Relaxed crystal structures

DyMoO4Cl (C2/m), relaxed in r2SCAN:
{"group": "C2/m", "cell": {"a": 10.223, "b": 7.227, "c": 6.831, "beta": 107.31}, "sites": [["Dy", "4i", 0.2227, 0, 0.1117], ["Mo", "4i", 0.3626, 0, 0.7318], ["O", "4i", 0.2953, 0, 0.4659], ["O", "4i", 0.4581, 0, 0.2004], ["O", "8j", 0.1995, 0.3102, 0.1532], ["Cl", "4i", 0.0098, 0, 0.7639]]}

Lu3O4Cl (Cmcm), relaxed in r2SCAN:
{"group": "Cmcm", "cell": {"a": 3.97, "b": 11.381, "c": 11.395}, "sites": [["Lu", "4c", 0, 0.6237, 0.25], ["Lu", "8f", 0, 0.3191, 0.1017], ["O", "4c", 0, 0.1955, 0.25], ["O", "4c", 0, 0.4385, 0.25], ["O", "8f", 0, 0.7324, 0.0888], ["Cl", "4a", 0, 0, 0]]}

Lu3O4Cl (P4/mmm), relaxed in r2SCAN:
{"group": "P4/mmm", "cell": {"a": 3.824, "c": 8.741}, "sites": [["Lu", "1a", 0, 0, 0], ["Lu", "2h", 0.5, 0.5, 0.2581], ["O", "4i", 0, 0.5, 0.1549], ["Cl", "1b", 0, 0, 0.5]]}

Hg2MoO4 (C2/c), relaxed in r2SCAN:
{"group": "C2/c", "cell": {"a": 8.785, "b": 11.773, "c": 4.923, "beta": 115.32}, "sites": [["Hg", "8f", 0.1423, 0.3911, 0.9802], ["Mo", "4e", 0, 0.1006, 0.25], ["O", "8f", 0.1352, 0.9519, 0.1444], ["O", "8f", 0.1408, 0.1923, 0.1976]]}

Lu3O4Cl (R-3m), relaxed in r2SCAN:
{"group": "R-3m", "cell": {"a": 3.627, "c": 63.149}, "sites": [["Lu", "6c", 0, 0, 0.3559], ["Lu", "6c", 0, 0, 0.7341], ["Lu", "6c", 0, 0, 0.4461], ["O", "6c", 0, 0, 0.68], ["O", "6c", 0, 0, 0.045], ["O", "6c", 0, 0, 0.41], ["O", "6c", 0, 0, 0.77], ["Cl", "6c", 0, 0, 0.1405]]}
